Relaxed structures: Sc4AsTe4

In Sc4AsTe4, every Te atom was replaced by S or Se. Each began in the structure of Sc4AsTe4, and the atoms and the lattice relaxed within its symmetry.

Sc4AsTe4 (C2/m), relaxed in PBEsol (our DFT code):
{"group": "C2/m", "cell": {"a": 13.354, "b": 3.988, "c": 9.855, "beta": 120.15}, "sites": [["As", "2a", 0, 0, 0], ["Sc", "4i", 0.0913, 0.5, 0.9092], ["Sc", "4i", 0.191, 0, 0.2911], ["Te", "4i", 0.0973, 0.5, 0.4056], ["Te", "4i", 0.1925, 0, 0.7942]]}

Sc4AsTe4 (C2/m), relaxed in MS1 (VASP):
{"group": "C2/m", "cell": {"a": 13.629, "b": 4.069, "c": 10.072, "beta": 120.3}, "sites": [["As", "2a", 0, 0, 0], ["Sc", "4i", 0.0894, 0.5, 0.9079], ["Sc", "4i", 0.1929, 0, 0.2904], ["Te", "4i", 0.1007, 0.5, 0.4025], ["Te", "4i", 0.1946, 0, 0.7993]]}

Sc4AsTe4 (C2/m), relaxed in HSE06 (our DFT code):
{"group": "C2/m", "cell": {"a": 13.53, "b": 4.041, "c": 10.001, "beta": 120.26}, "sites": [["As", "2a", 0, 0, 0], ["Sc", "4i", 0.0898, 0.5, 0.9086], ["Sc", "4i", 0.1922, 0, 0.2904], ["Te", "4i", 0.0999, 0.5, 0.4025], ["Te", "4i", 0.1945, 0, 0.7983]]}

Sc4AsTe4 (C2/m), relaxed in HSEsol (our DFT code):
{"group": "C2/m", "cell": {"a": 13.374, "b": 3.999, "c": 9.879, "beta": 120.16}, "sites": [["As", "2a", 0, 0, 0], ["Sc", "4i", 0.0904, 0.5, 0.9085], ["Sc", "4i", 0.1918, 0, 0.2911], ["Te", "4i", 0.0986, 0.5, 0.4041], ["Te", "4i", 0.1938, 0, 0.7967]]}

Sc4AsTe4 (C2/m), relaxed in LDA (SIESTA):
{"group": "C2/m", "cell": {"a": 13.25, "b": 3.96, "c": 9.778, "beta": 120.07}, "sites": [["As", "2a", 0, 0, 0], ["Sc", "4i", 0.0917, 0.5, 0.9099], ["Sc", "4i", 0.1902, 0, 0.2913], ["Te", "4i", 0.0966, 0.5, 0.4062], ["Te", "4i", 0.1924, 0, 0.7936]]}

Sc4AsS4 (C2/m), relaxed in PBEsol (our DFT code):
{"group": "C2/m", "cell": {"a": 12.269, "b": 3.681, "c": 9.052, "beta": 120.12}, "sites": [["As", "2a", 0, 0, 0], ["S", "4i", 0.1046, 0.5, 0.3964], ["S", "4i", 0.2016, 0, 0.8016], ["Sc", "4i", 0.0983, 0.5, 0.8911], ["Sc", "4i", 0.2061, 0, 0.3092]]}

Sc4AsS4 (C2/m), relaxed in HSE06 (our DFT code):
{"group": "C2/m", "cell": {"a": 12.418, "b": 3.718, "c": 9.169, "beta": 120.32}, "sites": [["As", "2a", 0, 0, 0], ["S", "4i", 0.1072, 0.5, 0.3946], ["S", "4i", 0.2023, 0, 0.8043], ["Sc", "4i", 0.0968, 0.5, 0.8912], ["Sc", "4i", 0.207, 0, 0.3081]]}

Sc4AsS4 (C2/m), relaxed in HSEsol (our DFT code):
{"group": "C2/m", "cell": {"a": 12.287, "b": 3.685, "c": 9.069, "beta": 120.19}, "sites": [["As", "2a", 0, 0, 0], ["S", "4i", 0.1059, 0.5, 0.3958], ["S", "4i", 0.202, 0, 0.8031], ["Sc", "4i", 0.0973, 0.5, 0.8911], ["Sc", "4i", 0.2065, 0, 0.3084]]}

Sc4AsS4 (C2/m), relaxed in LDA (SIESTA):
{"group": "C2/m", "cell": {"a": 12.135, "b": 3.649, "c": 8.948, "beta": 119.96}, "sites": [["As", "2a", 0, 0, 0], ["S", "4i", 0.1032, 0.5, 0.3981], ["S", "4i", 0.2012, 0, 0.8003], ["Sc", "4i", 0.0988, 0.5, 0.8912], ["Sc", "4i", 0.2053, 0, 0.3096]]}

Sc4AsSe4 (C2/m), relaxed in PBEsol (our DFT code):
{"group": "C2/m", "cell": {"a": 12.631, "b": 3.801, "c": 9.323, "beta": 120.02}, "sites": [["As", "2a", 0, 0, 0], ["Sc", "4i", 0.0968, 0.5, 0.8994], ["Sc", "4i", 0.2001, 0, 0.3041], ["Se", "4i", 0.1002, 0.5, 0.4005], ["Se", "4i", 0.1976, 0, 0.797]]}

Sc4AsSe4 (C2/m), relaxed in MS1 (VASP):
{"group": "C2/m", "cell": {"a": 12.912, "b": 3.869, "c": 9.549, "beta": 120.31}, "sites": [["As", "2a", 0, 0, 0], ["Sc", "4i", 0.0947, 0.5, 0.8991], ["Sc", "4i", 0.2021, 0, 0.3023], ["Se", "4i", 0.104, 0.5, 0.3969], ["Se", "4i", 0.1991, 0, 0.8018]]}

Sc4AsSe4 (C2/m), relaxed in HSE06 (our DFT code):
{"group": "C2/m", "cell": {"a": 12.793, "b": 3.842, "c": 9.452, "beta": 120.19}, "sites": [["As", "2a", 0, 0, 0], ["Sc", "4i", 0.0952, 0.5, 0.8991], ["Sc", "4i", 0.2012, 0, 0.303], ["Se", "4i", 0.1029, 0.5, 0.3982], ["Se", "4i", 0.199, 0, 0.8005]]}

Sc4AsSe4 (C2/m), relaxed in HSEsol (our DFT code):
{"group": "C2/m", "cell": {"a": 12.648, "b": 3.805, "c": 9.341, "beta": 120.07}, "sites": [["As", "2a", 0, 0, 0], ["Sc", "4i", 0.0958, 0.5, 0.8989], ["Sc", "4i", 0.2007, 0, 0.3035], ["Se", "4i", 0.1016, 0.5, 0.3996], ["Se", "4i", 0.1985, 0, 0.7991]]}

Sc4AsSe4 (C2/m), relaxed in LDA (SIESTA):
{"group": "C2/m", "cell": {"a": 12.527, "b": 3.773, "c": 9.241, "beta": 119.93}, "sites": [["As", "2a", 0, 0, 0], ["Sc", "4i", 0.0966, 0.5, 0.8992], ["Sc", "4i", 0.1996, 0, 0.304], ["Se", "4i", 0.0995, 0.5, 0.4018], ["Se", "4i", 0.1974, 0, 0.7964]]}

Sc4AsSe4 (C2/m), held on the lattice of Sc4AsTe4, relaxed in r2SCAN (our DFT code):
{"group": "C2/m", "cell": {"a": 13.585, "b": 4.058, "c": 10.037, "beta": 120.22}, "sites": [["As", "2a", 0, 0, 0], ["Sc", "4i", 0.0907, 0.5, 0.9003], ["Sc", "4i", 0.2028, 0, 0.2971], ["Se", "4i", 0.1138, 0.5, 0.3852], ["Se", "4i", 0.206, 0, 0.815]]}

Sc4AsSe4 (C2/m), held on the lattice of Sc4AsTe4, relaxed in PBEsol (our DFT code):
{"group": "C2/m", "cell": {"a": 13.354, "b": 3.988, "c": 9.854, "beta": 120.15}, "sites": [["As", "2a", 0, 0, 0], ["Sc", "4i", 0.0916, 0.5, 0.8992], ["Sc", "4i", 0.2033, 0, 0.2983], ["Se", "4i", 0.1118, 0.5, 0.3884], ["Se", "4i", 0.204, 0, 0.8122]]}

Sc4AsSe4 (C2/m), held on the lattice of Sc4AsTe4, relaxed in HSE06 (our DFT code):
{"group": "C2/m", "cell": {"a": 13.529, "b": 4.041, "c": 10.0, "beta": 120.26}, "sites": [["As", "2a", 0, 0, 0], ["Sc", "4i", 0.0904, 0.5, 0.9008], ["Sc", "4i", 0.203, 0, 0.2966], ["Se", "4i", 0.1139, 0.5, 0.3855], ["Se", "4i", 0.2062, 0, 0.815]]}

Sc4AsSe4 (C2/m), held on the lattice of Sc4AsTe4, relaxed in HSEsol (our DFT code):
{"group": "C2/m", "cell": {"a": 13.374, "b": 4.0, "c": 9.878, "beta": 120.16}, "sites": [["As", "2a", 0, 0, 0], ["Sc", "4i", 0.0906, 0.5, 0.8997], ["Sc", "4i", 0.2037, 0, 0.2976], ["Se", "4i", 0.1131, 0.5, 0.3872], ["Se", "4i", 0.2053, 0, 0.814]]}

Sc4AsSe4 (C2/m), held on the lattice of Sc4AsTe4, relaxed in LDA (SIESTA):
{"group": "C2/m", "cell": {"a": 13.25, "b": 3.96, "c": 9.776, "beta": 120.07}, "sites": [["As", "2a", 0, 0, 0], ["Sc", "4i", 0.0914, 0.5, 0.8989], ["Sc", "4i", 0.2033, 0, 0.2989], ["Se", "4i", 0.111, 0.5, 0.3896], ["Se", "4i", 0.2035, 0, 0.8113]]}
